Relaxed crystal structures

Sr3Al2O5Te (P4/mmm), relaxed in r2SCAN:
{"group": "P4/mmm", "cell": {"a": 3.829, "c": 11.331}, "sites": [["Sr", "1c", 0.5, 0.5, 0], ["Sr", "2h", 0.5, 0.5, 0.3266], ["Al", "2g", 0, 0, 0.1568], ["O", "1a", 0, 0, 0], ["O", "4i", 0, 0.5, 0.1824], ["Te", "1b", 0, 0, 0.5]]}

Sr7Al4O12Te (P4/mmm), relaxed in r2SCAN:
{"group": "P4/mmm", "cell": {"a": 3.786, "c": 23.908}, "sites": [["Te", "1a", 0, 0, 0], ["Sr", "2h", 0.5, 0.5, 0.0828], ["Sr", "2h", 0.5, 0.5, 0.2337], ["Sr", "2g", 0, 0, 0.3468], ["Sr", "1b", 0, 0, 0.5], ["Al", "2g", 0, 0, 0.1669], ["Al", "2h", 0.5, 0.5, 0.4126], ["O", "4i", 0, 0.5, 0.1525], ["O", "2g", 0, 0, 0.2422], ["O", "2h", 0.5, 0.5, 0.3379], ["O", "4i", 0, 0.5, 0.4279]]}

Sr6CaAl4O12Te (P4/mmm), relaxed in r2SCAN:
{"group": "P4/mmm", "cell": {"a": 3.769, "c": 23.638}, "sites": [["Te", "1a", 0, 0, 0], ["Sr", "2h", 0.5, 0.5, 0.084], ["Sr", "2h", 0.5, 0.5, 0.2372], ["Sr", "2g", 0, 0, 0.3514], ["Ca", "1b", 0, 0, 0.5], ["Al", "2g", 0, 0, 0.1694], ["Al", "2h", 0.5, 0.5, 0.419], ["O", "4i", 0, 0.5, 0.1547], ["O", "2g", 0, 0, 0.2456], ["O", "2h", 0.5, 0.5, 0.343], ["O", "4i", 0, 0.5, 0.4342]]}
